Relaxed surfaces of SrHo2Te4 (Pnma)

Miller indices refer to the conventional cell with roughly a = 13.4 Å, b = 4.4 Å, c = 15.9 Å. A slab's termination, or an adsorbate's site, needn't be the most stable one. Unless it was free, the lattice is the bulk crystal's, which may come from another functional.

A (100) slab (8 Ho, 4 Sr and 16 Te atoms), relaxed in r2SCAN+rVV10:
28
Lattice="4.3709 0 0 0 15.8753 0 0 0 28.6818" pbc="T T F"
Te 3.278 2.736 8.211
Sr 1.093 5.107 8.409
Te 3.278 7.463 9.126
Te 1.093 14.681 9.497
Ho 1.093 1.671 10.116
Ho 1.093 9.405 10.096
Te 3.278 11.308 10.528
Te 1.093 4.49 11.548
Ho 3.278 14.215 11.484
Te 3.278 1.26 12.242
Ho 3.278 6.377 12.265
Te 1.093 8.427 12.826
Te 1.093 13.275 13.587
Sr 3.278 10.725 14.159
Sr 1.093 2.787 14.523
Te 3.278 5.338 15.095
Te 3.278 0.489 15.855
Te 1.093 9.197 16.44
Ho 1.093 14.315 16.417
Te 3.278 12.428 17.134
Ho 1.093 6.277 17.197
Te 1.093 3.37 18.154
Ho 3.278 1.467 18.586
Ho 3.278 9.609 18.566
Te 3.278 6.744 19.185
Te 1.093 15.4 19.556
Sr 3.278 13.045 20.273
Te 1.093 10.674 20.471

A (001) slab (8 Ho, 4 Sr and 16 Te atoms), relaxed in r2SCAN+rVV10:
28
Lattice="4.3709 0 0 0 13.5497 0 0 0 30.1569" pbc="T T F"
Te 3.278 0.083 7.719
Te 1.093 9.621 8.407
Sr 3.278 3.025 9.028
Ho 3.278 7.881 9.347
Te 1.093 5.588 9.441
Ho 1.093 12.537 9.422
Te 1.093 1.725 10.952
Te 3.278 11.751 11.596
Te 3.278 7.914 12.277
Ho 1.093 5.774 12.637
Ho 3.278 0.915 12.868
Sr 1.093 10.304 13.728
Te 3.278 3.916 13.759
Te 1.093 0.257 14.774
Te 1.093 7.032 15.383
Sr 1.093 3.529 16.429
Te 3.278 10.69 16.398
Ho 3.278 7.69 17.289
Ho 1.093 12.549 17.52
Te 3.278 1.139 17.88
Te 3.278 4.976 18.561
Te 1.093 8.499 19.205
Ho 1.093 5.762 20.735
Te 1.093 12.363 20.716
Ho 3.278 1.106 20.81
Sr 3.278 9.8 21.129
Te 1.093 2.846 21.75
Te 3.278 6.857 22.438

A (100) slab (16 Ho, 8 Sr and 32 Te atoms), relaxed in r2SCAN+rVV10 with the first 32 atoms held:
56
Lattice="4.3709 0 0 0 15.8753 0 0 0 42.2316" pbc="T T F"
Te 1.093 13.216 13.705
Sr 3.278 10.643 14.207
Sr 1.093 2.706 14.475
Te 3.278 5.279 14.976
Te 3.278 0.564 15.986
Te 1.093 9.145 16.436
Ho 1.093 14.385 16.56
Ho 1.093 6.166 16.962
Te 3.278 12.466 17.297
Te 1.093 3.41 18.16
Ho 3.278 9.709 18.495
Ho 3.278 1.49 18.897
Te 3.278 6.731 19.02
Te 1.093 15.312 19.47
Te 1.093 10.597 20.48
Sr 3.278 13.17 20.982
Sr 1.093 5.232 21.25
Te 3.278 2.659 21.751
Te 3.278 7.374 22.761
Te 1.093 14.668 23.211
Ho 1.093 9.427 23.335
Ho 1.093 1.772 23.737
Te 3.278 11.347 24.071
Te 1.093 4.528 24.935
Ho 3.278 14.103 25.27
Ho 3.278 6.448 25.672
Te 3.278 1.207 25.795
Te 1.093 8.501 26.245
Te 1.093 13.216 27.255
Sr 3.278 10.643 27.757
Sr 1.093 2.706 28.025
Te 3.278 5.279 28.526
Te 3.278 2.66 8.208
Sr 1.093 5.03 8.37
Te 3.278 7.425 9.066
Te 1.093 14.604 9.599
Ho 1.093 1.597 10.127
Ho 1.093 9.379 10.071
Te 3.278 11.263 10.528
Te 1.093 4.45 11.509
Ho 3.278 14.145 11.609
Ho 3.278 6.358 12.139
Te 3.278 1.22 12.258
Te 1.093 8.378 12.799
Te 3.278 0.441 29.432
Te 1.093 9.158 29.974
Ho 1.093 14.296 30.092
Ho 1.093 6.207 30.623
Te 3.278 12.388 30.723
Te 1.093 3.325 31.703
Ho 3.278 9.535 32.104
Ho 3.278 1.441 32.16
Te 3.278 6.666 32.633
Te 1.093 15.362 33.165
Sr 3.278 12.968 33.861
Te 1.093 10.597 34.024
